Relaxed structures from a DFT study of these cases:
- MoCl5 adsorbed on a full inhibitor layer of butylamine (bound by BuNH2 → C4H10N* + ½ H2; 5.6 per nm²) on bare TiN(100)
- the reaction MoCl5 → MoCl4* + Cl* at a full inhibitor layer of butylamine (bound by BuNH2 → C4H10N* + ½ H2; 5.6 per nm²) on bare TiN(100)
- the reaction [C4H10N]* + MoCl5 → Cl* + [C4H10N]MoCl4 at a full inhibitor layer of butylamine (bound by BuNH2 → C4H10N* + ½ H2; 5.6 per nm²) on bare TiN(100)
- MoCl5 adsorbed on a full inhibitor layer of butylamine (bound by BuNH2 → C4H10N* + ½ H2; 5.6 per nm²), less one molecule per cell, on bare TiN(100)
- the reaction [C4H10N]* + MoCl5 → Cl* + [C4H10N]MoCl4* at a full inhibitor layer of butylamine (bound by BuNH2 → C4H10N* + ½ H2; 5.6 per nm²), less one molecule per cell, on bare TiN(100)

They can include metastable forms and reference structures, such as a clean host or a free molecule. Learned potentials proposed many of the starting structures, and made any amorphous part.

A slab (C40H100N90Ti80), relaxed in r2SCAN+rVV10 with the first 80 atoms held:
310
Lattice="13.3585 0 0 0 13.3585 0 0 0 27.5" pbc="T T F"
N 0 0 6
N 6.679 0 6
Ti 4.676 0.668 6
Ti 11.355 0.668 6
N 2.672 1.336 6
N 9.351 1.336 6
Ti 0.668 2.004 6
Ti 7.347 2.004 6
N 5.343 2.672 6
N 12.023 2.672 6
Ti 3.34 3.34 6
Ti 10.019 3.34 6
N 1.336 4.008 6
N 8.015 4.008 6
Ti 6.011 4.676 6
Ti 12.691 4.676 6
N 4.008 5.343 6
N 10.687 5.343 6
Ti 2.004 6.011 6
Ti 8.683 6.011 6
N 0 6.679 6
N 6.679 6.679 6
Ti 4.676 7.347 6
Ti 11.355 7.347 6
N 2.672 8.015 6
N 9.351 8.015 6
Ti 0.668 8.683 6
Ti 7.347 8.683 6
N 5.343 9.351 6
N 12.023 9.351 6
Ti 3.34 10.019 6
Ti 10.019 10.019 6
N 1.336 10.687 6
N 8.015 10.687 6
Ti 6.011 11.355 6
Ti 12.691 11.355 6
N 4.008 12.023 6
N 10.687 12.023 6
Ti 2.004 12.691 6
Ti 8.683 12.691 6
Ti 0 0 8.112
Ti 6.679 0 8.112
N 4.676 0.668 8.112
N 11.355 0.668 8.112
Ti 2.672 1.336 8.112
Ti 9.351 1.336 8.112
N 0.668 2.004 8.112
N 7.347 2.004 8.112
Ti 5.343 2.672 8.112
Ti 12.023 2.672 8.112
N 3.34 3.34 8.112
N 10.019 3.34 8.112
Ti 1.336 4.008 8.112
Ti 8.015 4.008 8.112
N 6.011 4.676 8.112
N 12.691 4.676 8.112
Ti 4.008 5.343 8.112
Ti 10.687 5.343 8.112
N 2.004 6.011 8.112
N 8.683 6.011 8.112
Ti 0 6.679 8.112
Ti 6.679 6.679 8.112
N 4.676 7.347 8.112
N 11.355 7.347 8.112
Ti 2.672 8.015 8.112
Ti 9.351 8.015 8.112
N 0.668 8.683 8.112
N 7.347 8.683 8.112
Ti 5.343 9.351 8.112
Ti 12.023 9.351 8.112
N 3.34 10.019 8.112
N 10.019 10.019 8.112
Ti 1.336 10.687 8.112
Ti 8.015 10.687 8.112
N 6.011 11.355 8.112
N 12.691 11.355 8.112
Ti 4.008 12.023 8.112
Ti 10.687 12.023 8.112
N 2.004 12.691 8.112
N 8.683 12.691 8.112
N -0.001 0 10.236
Ti 4.674 0.668 10.232
Ti 11.354 0.668 10.232
N 9.35 1.336 10.236
Ti 0.667 2.004 10.232
Ti 7.346 2.004 10.232
N 5.343 2.672 10.236
Ti 3.339 3.34 10.232
Ti 10.018 3.34 10.232
N 1.335 4.008 10.236
Ti 6.01 4.675 10.232
Ti 12.69 4.676 10.232
N 10.686 5.344 10.236
Ti 2.003 6.011 10.232
Ti 8.682 6.011 10.232
N 6.678 6.679 10.236
Ti 4.674 7.347 10.232
Ti 11.354 7.347 10.232
N 2.671 8.015 10.236
Ti 0.667 8.683 10.232
Ti 7.346 8.683 10.232
N 12.022 9.351 10.236
Ti 3.338 10.019 10.232
Ti 10.018 10.019 10.232
N 8.014 10.687 10.236
Ti 6.01 11.355 10.232
Ti 12.689 11.355 10.232
N 4.007 12.023 10.236
Ti 2.003 12.691 10.232
Ti 8.682 12.691 10.232
N 6.679 0 10.252
N 2.671 1.336 10.252
N 12.022 2.671 10.252
N 8.015 4.007 10.252
N 4.007 5.343 10.252
N 0 6.679 10.252
N 9.351 8.015 10.252
N 5.343 9.351 10.252
N 1.335 10.687 10.252
N 10.687 12.022 10.252
Ti 9.349 1.334 12.219
Ti 5.341 2.67 12.219
Ti 1.333 4.006 12.219
Ti 10.685 5.342 12.219
Ti 6.677 6.678 12.219
Ti 2.669 8.014 12.219
Ti 12.02 9.349 12.219
Ti 8.013 10.685 12.219
Ti 4.005 12.021 12.219
Ti 13.356 13.357 12.219
N 4.677 0.667 12.316
N 11.351 0.667 12.34
N 0.669 2.003 12.317
N 7.344 2.003 12.34
N 3.336 3.338 12.34
N 10.02 3.339 12.316
N 6.013 4.675 12.316
N 12.687 4.675 12.34
N 2.005 6.011 12.316
N 8.68 6.01 12.34
N 4.672 7.346 12.34
N 11.356 7.347 12.316
N 0.664 8.682 12.34
N 7.348 8.682 12.316
N 3.341 10.018 12.316
N 10.015 10.018 12.34
N 6.008 11.354 12.34
N 12.692 11.354 12.316
N 2 12.69 12.34
N 8.684 12.69 12.316
Ti 6.68 0.005 12.585
Ti 2.673 1.341 12.585
Ti 12.024 2.677 12.585
Ti 8.016 4.013 12.585
Ti 4.008 5.349 12.585
Ti 0.001 6.684 12.585
Ti 9.352 8.02 12.585
Ti 5.344 9.356 12.585
Ti 1.337 10.692 12.585
Ti 10.688 12.028 12.585
N 2.72 1.321 14.509
N 12.071 2.656 14.509
N 8.064 3.991 14.51
N 4.056 5.328 14.509
N 0.049 6.665 14.509
N 9.399 7.999 14.51
N 5.392 9.336 14.509
N 1.384 10.672 14.509
N 10.735 12.007 14.51
N 6.728 13.343 14.509
H 2.013 0.754 14.97
H 8.383 1.157 14.962
H 11.364 2.09 14.97
H 4.376 2.494 14.961
H 7.358 3.421 14.969
H 0.367 3.83 14.96
H 3.35 4.759 14.97
H 9.717 5.166 14.962
H 12.702 6.096 14.97
H 5.711 6.502 14.961
H 8.692 7.432 14.969
H 1.702 7.841 14.959
H 4.685 8.767 14.969
H 11.055 9.171 14.962
H 0.677 10.105 14.97
H 7.047 10.509 14.961
H 10.029 11.437 14.969
H 3.039 11.846 14.96
H 6.021 12.775 14.969
H 12.389 13.181 14.961
C 7.716 0.435 15.459
C 3.708 1.772 15.459
C 13.059 3.108 15.459
C 9.051 4.443 15.459
C 5.044 5.78 15.459
C 1.037 7.118 15.458
C 10.387 8.45 15.46
C 6.38 9.787 15.459
C 2.373 11.124 15.459
C 11.723 12.458 15.459
H 4.36 0.944 15.783
H 0.353 2.281 15.783
H 9.704 3.616 15.783
H 5.696 4.952 15.783
H 1.691 6.292 15.781
H 11.038 7.621 15.783
H 7.032 8.959 15.783
H 3.025 10.297 15.782
H 12.376 11.631 15.783
H 8.367 12.966 15.783
H 10.555 0.65 16.391
H 6.549 1.987 16.391
H 2.543 3.325 16.39
H 11.89 4.658 16.389
H 7.884 5.994 16.392
H 3.878 7.332 16.39
H 13.228 8.668 16.39
H 9.221 10.001 16.392
H 5.213 11.339 16.391
H 1.206 12.676 16.39
C 7.105 1.092 16.694
C 3.098 2.429 16.693
C 12.449 3.765 16.693
C 8.44 5.099 16.695
C 4.434 6.437 16.694
C 0.427 7.774 16.693
C 9.776 9.106 16.695
C 5.769 10.444 16.694
C 1.762 11.781 16.694
C 11.112 13.114 16.694
H 6.356 0.406 17.114
H 2.349 1.744 17.113
H 11.703 3.078 17.115
H 7.692 4.412 17.114
H 3.685 5.751 17.113
H 13.038 7.087 17.113
H 9.027 8.42 17.114
H 5.021 9.758 17.113
H 1.014 11.095 17.113
H 10.365 12.427 17.114
H 0.858 4.801 17.347
H 12.88 0.788 17.352
H 8.874 2.121 17.352
H 4.868 3.458 17.351
H 10.209 6.129 17.353
H 6.203 7.465 17.352
H 2.195 8.806 17.35
H 11.546 10.135 17.354
H 7.539 11.473 17.352
H 3.531 12.811 17.351
C 12.13 0.106 17.771
C 8.122 1.441 17.771
C 4.115 2.779 17.77
C 0.109 4.119 17.768
C 9.457 5.448 17.772
C 5.451 6.785 17.771
C 1.444 8.124 17.769
C 10.793 9.454 17.772
C 6.786 10.792 17.771
C 2.78 12.13 17.77
H 8.664 0.533 18.056
H 4.657 1.871 18.056
H 0.654 3.213 18.053
H 10 4.54 18.056
H 5.992 5.877 18.056
H 1.987 7.217 18.054
H 11.335 8.546 18.057
H 7.328 9.884 18.056
H 3.321 11.223 18.055
H 12.673 12.557 18.055
H 1.625 0.32 18.768
H 10.974 1.653 18.77
H 6.968 2.989 18.77
H 2.962 4.328 18.768
H 12.307 5.663 18.767
H 8.303 6.995 18.771
H 4.298 8.335 18.769
H 0.288 9.671 18.769
H 9.64 11.003 18.771
H 5.632 12.341 18.77
C 11.509 0.731 19.013
C 7.502 2.066 19.013
C 3.495 3.406 19.012
C 12.847 4.744 19.01
C 8.836 6.073 19.014
C 4.83 7.412 19.012
C 0.823 8.75 19.012
C 10.173 10.08 19.014
C 6.166 11.418 19.013
C 2.159 12.757 19.012
H 10.791 0.049 19.477
H 6.782 1.385 19.476
H 2.776 2.726 19.475
H 12.133 4.06 19.477
H 8.117 5.391 19.477
H 4.11 6.731 19.475
H 0.106 8.068 19.475
H 9.453 9.399 19.476
H 5.446 10.737 19.476
H 1.44 12.076 19.476
H 12.269 0.972 19.759
H 8.262 2.307 19.76
H 4.255 3.647 19.758
H 0.25 4.991 19.754
H 9.597 6.313 19.761
H 5.59 7.652 19.76
H 1.584 8.992 19.758
H 10.932 10.319 19.762
H 6.926 11.659 19.76
H 2.919 12.998 19.758

A slab (C40Cl5H100MoN90Ti80, net moment 2.4 μB), relaxed in r2SCAN+rVV10 with the first 80 atoms held:
316
Lattice="13.3585 0 0 0 13.3585 0 0 0 32.5" pbc="T T F"
N 0 0 6
N 6.679 0 6
Ti 4.676 0.668 6
Ti 11.355 0.668 6
N 2.672 1.336 6
N 9.351 1.336 6
Ti 0.668 2.004 6
Ti 7.347 2.004 6
N 5.343 2.672 6
N 12.023 2.672 6
Ti 3.34 3.34 6
Ti 10.019 3.34 6
N 1.336 4.008 6
N 8.015 4.008 6
Ti 6.011 4.676 6
Ti 12.691 4.676 6
N 4.008 5.343 6
N 10.687 5.343 6
Ti 2.004 6.011 6
Ti 8.683 6.011 6
N 0 6.679 6
N 6.679 6.679 6
Ti 4.676 7.347 6
Ti 11.355 7.347 6
N 2.672 8.015 6
N 9.351 8.015 6
Ti 0.668 8.683 6
Ti 7.347 8.683 6
N 5.343 9.351 6
N 12.023 9.351 6
Ti 3.34 10.019 6
Ti 10.019 10.019 6
N 1.336 10.687 6
N 8.015 10.687 6
Ti 6.011 11.355 6
Ti 12.691 11.355 6
N 4.008 12.023 6
N 10.687 12.023 6
Ti 2.004 12.691 6
Ti 8.683 12.691 6
Ti 0 0 8.112
Ti 6.679 0 8.112
N 4.676 0.668 8.112
N 11.355 0.668 8.112
Ti 2.672 1.336 8.112
Ti 9.351 1.336 8.112
N 0.668 2.004 8.112
N 7.347 2.004 8.112
Ti 5.343 2.672 8.112
Ti 12.023 2.672 8.112
N 3.34 3.34 8.112
N 10.019 3.34 8.112
Ti 1.336 4.008 8.112
Ti 8.015 4.008 8.112
N 6.011 4.676 8.112
N 12.691 4.676 8.112
Ti 4.008 5.343 8.112
Ti 10.687 5.343 8.112
N 2.004 6.011 8.112
N 8.683 6.011 8.112
Ti 0 6.679 8.112
Ti 6.679 6.679 8.112
N 4.676 7.347 8.112
N 11.355 7.347 8.112
Ti 2.672 8.015 8.112
Ti 9.351 8.015 8.112
N 0.668 8.683 8.112
N 7.347 8.683 8.112
Ti 5.343 9.351 8.112
Ti 12.023 9.351 8.112
N 3.34 10.019 8.112
N 10.019 10.019 8.112
Ti 1.336 10.687 8.112
Ti 8.015 10.687 8.112
N 6.011 11.355 8.112
N 12.691 11.355 8.112
Ti 4.008 12.023 8.112
Ti 10.687 12.023 8.112
N 2.004 12.691 8.112
N 8.683 12.691 8.112
N 6.679 0.003 10.241
Ti 4.665 0.673 10.23
Ti 11.379 0.667 10.246
N 2.667 1.331 10.244
N 9.356 1.335 10.236
Ti 0.662 1.976 10.246
Ti 7.338 2.001 10.219
N 5.342 2.676 10.233
N 12.02 2.67 10.249
Ti 3.339 3.345 10.225
Ti 10.007 3.343 10.226
N 1.333 4.003 10.238
N 8.011 4.01 10.247
Ti 6.014 4.68 10.234
Ti 12.69 4.669 10.23
N 4.008 5.344 10.247
N 10.686 5.341 10.236
Ti 2.003 6.017 10.234
Ti 8.686 6.017 10.231
N 6.681 6.681 10.237
Ti 4.677 7.344 10.226
Ti 11.358 7.336 10.233
N 2.673 8.017 10.234
N 9.349 8.013 10.247
Ti 0.671 8.689 10.231
Ti 7.337 8.692 10.23
N 5.349 9.357 10.245
N 12.025 9.351 10.241
Ti 3.354 10.019 10.227
Ti 10.019 10.006 10.225
N 8.017 10.687 10.235
Ti 6.021 11.37 10.229
Ti 12.686 11.373 10.25
N 4.002 12.027 10.241
N 10.689 12.021 10.247
Ti 8.693 12.688 10.214
N 0.003 6.678 10.253
N 1.335 10.685 10.252
Ti 1.974 12.686 10.255
N 13.355 13.355 10.275
Ti 9.35 1.335 12.208
Ti 5.339 2.677 12.215
Ti 1.342 4.006 12.219
Ti 10.678 5.346 12.22
Ti 6.678 6.687 12.221
Ti 2.69 8.008 12.218
Ti 12.016 9.341 12.225
Ti 8.013 10.695 12.217
Ti 4.021 12.031 12.222
N 4.67 0.677 12.312
N 11.326 0.686 12.339
N 0.684 2.014 12.316
N 7.343 1.997 12.306
N 3.346 3.341 12.288
N 9.991 3.342 12.324
N 12.689 4.672 12.316
N 8.686 6.022 12.321
N 4.683 7.341 12.29
N 11.357 7.334 12.337
N 0.676 8.688 12.322
N 3.375 10.016 12.297
N 10.015 9.994 12.298
N 12.665 11.333 12.33
N 6.028 11.387 12.343
N 2.009 12.655 12.339
N 8.695 12.69 12.285
N 6.011 4.686 12.366
N 2.005 6.011 12.356
N 7.326 8.699 12.351
Ti 13.336 13.346 12.426
Ti 6.698 0.016 12.583
Ti 2.68 1.356 12.592
Ti 12.011 2.715 12.609
Ti 8.019 3.996 12.61
Ti 4.012 5.346 12.601
Ti 0.009 6.691 12.607
Ti 9.341 8.007 12.6
Ti 5.345 9.353 12.605
Ti 1.353 10.655 12.617
Ti 10.64 11.994 12.603
N 6.828 0.163 14.481
N 2.761 1.377 14.47
N 12.092 2.832 14.493
N 8.026 3.961 14.518
N 3.919 5.319 14.511
N 13.336 6.725 14.526
N 9.332 8.031 14.51
N 5.135 9.292 14.501
N 1.519 10.432 14.503
N 10.423 11.833 14.488
H 4.15 9.393 14.74
Cl 13.267 -0.001 14.797
H 6.878 1.113 14.841
H 2.96 5.271 14.845
H 1.867 1.079 14.873
H 11.623 2.029 14.917
H 7.354 4.605 14.925
H 12.43 6.459 14.906
H 9.081 8.931 14.914
H 1.081 9.624 14.937
H 0.219 4.201 14.963
H 11.139 9.935 14.972
H 9.903 12.561 14.973
H 4.653 1.998 15.08
H 9.892 6.13 15.141
H 1.804 7.435 15.249
H 2.184 12.284 15.174
H 9.002 2.274 15.297
H 7.238 11.625 15.251
C 13.079 3.336 15.423
H 5.763 5.695 15.403
C 11.08 10.941 15.423
H 3.339 10.988 15.433
C 3.803 1.409 15.46
C 9.854 7.157 15.535
C 2.264 11.232 15.461
H 4.203 0.395 15.628
H 0.488 2.569 15.597
C 8.802 3.325 15.569
C 4.833 5.146 15.617
C 0.937 6.856 15.601
H 6.914 9.269 15.592
H 12.114 11.267 15.596
C 6.747 12.561 15.559
H 9.793 3.791 15.667
H 5.125 4.088 15.735
H 5.994 7.782 15.7
C 5.89 8.88 15.664
H 10.889 7.443 15.79
H 5.697 12.286 15.762
H 1.337 5.869 15.892
H 8.042 6.753 16.632
H 0.014 8.517 16.62
H 9.334 10.475 16.598
H 3.151 3.043 16.707
H 11.923 4.673 16.667
H 8.448 13.261 16.668
C 3.338 1.967 16.796
H 7.094 2.886 16.779
C 12.48 3.732 16.77
C 9.035 7.18 16.822
C 10.35 10.865 16.755
C 7.379 13.083 16.839
C 8.064 3.386 16.898
C 4.254 5.644 16.934
H 4.084 6.725 16.869
C 0.343 7.496 16.851
H 5.183 10.452 16.932
C 1.758 11.056 16.884
H 0.687 11.286 16.904
H 2.368 1.518 17.041
H 4.197 9.005 16.97
C 5.239 9.36 16.954
H 6.938 0.702 17.07
H 11.747 2.968 17.055
H 7.828 4.438 17.104
H 3.263 5.19 17.071
H 12.792 6.939 17.117
H 8.866 8.227 17.105
H 10.233 11.887 17.137
H 1.869 10.004 17.176
H 11.195 9.009 17.44
H 0.961 4.518 17.577
H 2.276 12.987 17.63
H 5.266 2.206 17.711
H 9.893 5.412 17.694
H 2.204 8.025 17.808
C 11.076 10.036 17.801
H 7.594 11.171 17.77
H 3.562 11.802 17.794
H 4.569 0.616 17.918
C 4.324 1.685 17.919
H 9.055 1.757 17.916
C 0.152 3.844 17.886
H 12.089 10.436 17.925
C 2.478 11.944 17.886
H 0.614 2.862 18.037
H 6.104 5.767 18.017
C 9.717 6.455 17.974
C 7.188 12.154 18.024
C 8.793 2.804 18.101
C 5.114 5.314 18.144
H 10.709 6.895 18.133
C 1.272 7.502 18.058
H 5.288 4.235 18.181
H 5.985 7.809 18.236
C 5.937 8.901 18.225
H 6.976 9.243 18.219
H 6.114 12.009 18.185
Cl 12.34 0.256 18.251
H 9.744 3.325 18.25
H 1.564 6.475 18.295
H 9.326 9.696 19.038
H 12.426 5.303 19.072
H 7.922 6.114 19.144
H 0.36 9.184 19.09
C 10.361 10.037 19.143
H 6.992 2.394 19.238
C 12.9 4.324 19.194
H 8.889 12.889 19.151
C 3.787 2.08 19.284
H 3.478 3.128 19.299
C 8.928 6.52 19.273
C 0.63 8.143 19.281
C 2.047 11.681 19.318
C 7.831 12.663 19.303
C 7.946 2.914 19.363
H 0.955 11.75 19.394
H 2.909 1.484 19.538
H 12.134 3.625 19.542
C 4.493 5.776 19.454
H 4.323 6.854 19.455
H 4.19 9.09 19.495
C 5.238 9.402 19.482
H 5.251 10.492 19.536
H 7.351 0.221 19.649
H 7.718 3.957 19.589
H 3.524 5.297 19.616
H 8.822 7.55 19.617
H 13.075 7.613 19.562
H 2.308 10.672 19.646
H 10.322 11.044 19.565
H 10.859 9.396 19.872
H 0.29 4.407 19.985
H 2.486 12.39 20.022
H 4.527 1.939 20.075
H 9.417 5.95 20.066
H 1.3 8.126 20.143
H 7.763 11.928 20.108
H 8.454 2.483 20.225
H 5.128 5.535 20.308
H 5.711 9.017 20.387
Mo 12.516 13.317 20.54
Cl 10.571 0.908 21.196
Cl 0.776 1.342 21.3
Cl 12.662 11.373 21.742

A slab (C40Cl5H100MoN90Ti80, net moment 2.5 μB), relaxed in r2SCAN+rVV10 with the first 80 atoms held:
316
Lattice="13.3585 0 0 0 13.3585 0 0 0 32.5" pbc="T T F"
N 0 0 6
N 6.679 0 6
Ti 4.676 0.668 6
Ti 11.355 0.668 6
N 2.672 1.336 6
N 9.351 1.336 6
Ti 0.668 2.004 6
Ti 7.347 2.004 6
N 5.343 2.672 6
N 12.023 2.672 6
Ti 3.34 3.34 6
Ti 10.019 3.34 6
N 1.336 4.008 6
N 8.015 4.008 6
Ti 6.011 4.676 6
Ti 12.691 4.676 6
N 4.008 5.343 6
N 10.687 5.343 6
Ti 2.004 6.011 6
Ti 8.683 6.011 6
N 0 6.679 6
N 6.679 6.679 6
Ti 4.676 7.347 6
Ti 11.355 7.347 6
N 2.672 8.015 6
N 9.351 8.015 6
Ti 0.668 8.683 6
Ti 7.347 8.683 6
N 5.343 9.351 6
N 12.023 9.351 6
Ti 3.34 10.019 6
Ti 10.019 10.019 6
N 1.336 10.687 6
N 8.015 10.687 6
Ti 6.011 11.355 6
Ti 12.691 11.355 6
N 4.008 12.023 6
N 10.687 12.023 6
Ti 2.004 12.691 6
Ti 8.683 12.691 6
Ti 0 0 8.112
Ti 6.679 0 8.112
N 4.676 0.668 8.112
N 11.355 0.668 8.112
Ti 2.672 1.336 8.112
Ti 9.351 1.336 8.112
N 0.668 2.004 8.112
N 7.347 2.004 8.112
Ti 5.343 2.672 8.112
Ti 12.023 2.672 8.112
N 3.34 3.34 8.112
N 10.019 3.34 8.112
Ti 1.336 4.008 8.112
Ti 8.015 4.008 8.112
N 6.011 4.676 8.112
N 12.691 4.676 8.112
Ti 4.008 5.343 8.112
Ti 10.687 5.343 8.112
N 2.004 6.011 8.112
N 8.683 6.011 8.112
Ti 0 6.679 8.112
Ti 6.679 6.679 8.112
N 4.676 7.347 8.112
N 11.355 7.347 8.112
Ti 2.672 8.015 8.112
Ti 9.351 8.015 8.112
N 0.668 8.683 8.112
N 7.347 8.683 8.112
Ti 5.343 9.351 8.112
Ti 12.023 9.351 8.112
N 3.34 10.019 8.112
N 10.019 10.019 8.112
Ti 1.336 10.687 8.112
Ti 8.015 10.687 8.112
N 6.011 11.355 8.112
N 12.691 11.355 8.112
Ti 4.008 12.023 8.112
Ti 10.687 12.023 8.112
N 2.004 12.691 8.112
N 8.683 12.691 8.112
Ti 4.679 0.665 10.232
Ti 11.376 0.663 10.249
N 9.355 1.335 10.238
Ti 7.341 2.01 10.22
N 5.34 2.674 10.233
Ti 3.339 3.34 10.232
Ti 10.01 3.343 10.225
N 1.335 4.003 10.24
N 8.013 4.009 10.24
Ti 6.012 4.679 10.232
Ti 12.693 4.673 10.232
N 10.689 5.343 10.237
Ti 2.006 6.016 10.238
Ti 8.685 6.009 10.223
N 6.68 6.681 10.233
Ti 11.348 7.344 10.233
Ti 4.678 7.351 10.227
N 2.672 8.015 10.235
N 9.356 8.017 10.244
Ti 0.668 8.682 10.226
Ti 7.359 8.683 10.222
N 5.348 9.348 10.241
N 12.024 9.355 10.242
Ti 3.34 10.02 10.225
Ti 10.024 10.029 10.223
N 1.335 10.687 10.246
N 8.016 10.687 10.235
Ti 6.011 11.343 10.231
Ti 12.697 11.375 10.247
N 4.002 12.025 10.24
N 10.685 12.028 10.248
Ti 8.667 12.696 10.224
N 6.674 13.355 10.241
N 13.356 0 10.276
N 2.672 1.333 10.25
Ti 0.661 1.981 10.251
N 12.02 2.671 10.254
N 4.009 5.345 10.251
N 13.357 6.68 10.255
Ti 1.979 12.697 10.251
Ti 9.334 1.342 12.21
Ti 5.354 2.675 12.217
Ti 1.341 4.009 12.223
Ti 10.673 5.349 12.219
Ti 6.695 6.678 12.217
Ti 2.679 8.016 12.222
Ti 12.019 9.352 12.223
Ti 8.007 10.686 12.218
Ti 4.012 12.01 12.222
N 4.694 0.666 12.337
N 0.682 2.017 12.321
N 7.35 2.003 12.28
N 3.349 3.345 12.301
N 9.988 3.348 12.338
N 12.688 4.678 12.32
N 2.007 6.011 12.349
N 8.688 6.005 12.284
N 4.685 7.356 12.32
N 0.668 8.684 12.322
N 7.368 8.683 12.3
N 3.36 10.019 12.279
N 10.023 10.03 12.312
N 6.004 11.321 12.339
N 12.691 11.333 12.304
N 2.015 12.672 12.334
N 8.65 12.704 12.324
N 11.323 0.682 12.354
N 6.015 4.679 12.357
N 11.331 7.349 12.365
Ti 0 13.351 12.423
Ti 6.687 0.005 12.605
Ti 2.689 1.361 12.608
Ti 12.012 2.714 12.618
Ti 8.023 4.007 12.608
Ti 4.014 5.351 12.605
Ti 0.002 6.692 12.602
Ti 9.339 8.02 12.589
Ti 5.345 9.331 12.588
Ti 1.346 10.653 12.595
Ti 10.652 12 12.588
N 6.688 0.038 14.503
N 2.783 1.423 14.489
N 12.076 2.848 14.507
N 7.927 3.967 14.508
N 3.965 5.363 14.521
N 13.346 6.731 14.519
N 9.082 7.975 14.487
N 5.394 9.154 14.499
N 1.537 10.474 14.47
N 10.698 11.893 14.461
H 6.974 4.123 14.826
H 8.136 8.208 14.777
H 10.931 12.823 14.814
Cl 0.002 13.351 14.819
H 5.765 0.208 14.893
H 1.917 1.056 14.899
H 3.035 5.161 14.881
H 12.501 6.352 14.94
H 4.974 8.321 14.901
H 11.55 2.102 14.961
H 0.235 4.193 14.958
H 1.067 9.736 14.984
H 2.54 12.232 14.952
H 4.592 2.284 15.075
H 1.777 7.615 15.127
H 10.747 9.938 15.157
H 3.5 10.752 15.153
H 8.611 0.323 15.284
H 5.814 5.952 15.288
H 7.139 9.987 15.343
C 2.496 11.189 15.292
C 13.056 3.363 15.44
C 11.14 10.923 15.439
H 12.242 10.871 15.432
H 5.733 11.023 15.397
C 3.773 1.68 15.499
H 9.782 3.948 15.474
H 9.801 6.266 15.496
C 0.971 6.994 15.546
H 10.873 7.67 15.515
C 6.045 9.974 15.505
C 8.762 3.575 15.627
C 4.911 5.412 15.613
C 9.818 7.369 15.578
C 7.66 13.204 15.561
H 8.855 2.476 15.681
H 0.436 2.582 15.666
H 7.907 12.137 15.672
H 4.23 0.732 15.835
H 5.243 4.396 15.89
H 1.46 6.059 15.865
H 2.886 3.381 16.48
H 0.023 8.665 16.544
H 11.818 4.729 16.572
H 4.063 7.106 16.633
C 3.209 2.365 16.737
H 7.015 1.47 16.817
C 12.441 3.841 16.753
C 0.38 7.655 16.788
C 2.143 11.163 16.77
C 10.665 11.314 16.833
C 7.158 0.385 16.892
C 8.185 4.081 16.942
H 8.136 5.176 16.911
C 4.337 6.07 16.862
C 9.256 7.773 16.934
C 5.774 9.502 16.926
H 9.585 11.146 16.898
H 1.109 11.504 16.893
H 2.301 1.83 17.043
H 7.143 3.739 17.005
H 8.194 7.493 16.968
H 6.052 8.444 17.006
H 9.288 8.866 17.014
H 10.813 12.395 16.952
H 11.763 3.058 17.118
H 3.397 5.562 17.115
H 12.847 7.084 17.077
H 4.695 9.558 17.127
H 2.186 10.126 17.123
H 6.156 13.326 17.065
H 4.108 11.854 17.312
H 0.87 4.826 17.438
H 2.853 13.079 17.404
H 5.098 2.925 17.607
C 3.067 12.027 17.616
H 2.279 8.164 17.671
H 7.612 10.255 17.708
C 0.12 4.13 17.831
H 6.211 6.508 17.837
H 11.325 9.527 17.85
C 4.187 2.39 17.903
H 12.437 10.877 17.948
H 6.267 11.365 17.852
H 9.006 0.551 18.004
H 9.963 6.054 18.007
C 1.335 7.699 17.975
C 6.546 10.313 17.954
C 11.374 10.613 17.977
C 8.036 0.049 18.089
H 4.505 1.365 18.125
H 0.655 3.205 18.059
C 5.256 6.024 18.075
C 9.982 7.142 18.111
H 11.038 7.429 18.078
H 8.262 12.34 18.081
H 9.001 2.528 18.18
C 8.917 3.618 18.192
H 9.945 3.989 18.189
Cl 13.187 0.499 18.298
H 5.501 4.984 18.304
H 1.59 6.675 18.261
H 12.345 5.631 18.919
H 3.212 4.021 18.951
H 0.586 9.489 18.954
C 12.87 4.691 19.108
H 4.381 7.725 19.101
C 2.911 11.766 19.106
C 3.585 3.014 19.152
C 0.764 8.435 19.178
C 4.633 6.681 19.299
H 3.14 10.724 19.346
C 10.784 11.008 19.322
C 7.366 0.407 19.407
C 6.337 9.875 19.395
H 9.718 10.765 19.373
H 1.885 11.951 19.426
H 7.123 1.47 19.455
H 2.742 2.422 19.511
H 7.191 3.673 19.504
H 12.15 3.988 19.537
C 8.212 4.063 19.465
H 8.145 5.15 19.518
H 8.334 7.289 19.51
C 9.394 7.546 19.455
H 13.17 7.997 19.49
H 6.621 8.831 19.536
H 10.851 12.093 19.466
H 6.43 13.21 19.526
H 3.713 6.17 19.591
H 9.477 8.622 19.612
H 5.292 9.98 19.694
H 3.567 12.402 19.705
H 0.275 4.876 19.866
H 4.312 3.082 19.964
H 1.443 8.388 20.031
H 6.938 10.479 20.078
H 5.31 6.657 20.155
H 11.288 10.522 20.157
H 8.007 0.175 20.259
H 9.901 7.044 20.281
H 8.737 3.713 20.355
Mo 12.789 0.566 20.548
Cl 10.689 1.476 20.512
Cl 0.823 2.074 21.501
Cl 13.35 12.057 21.737
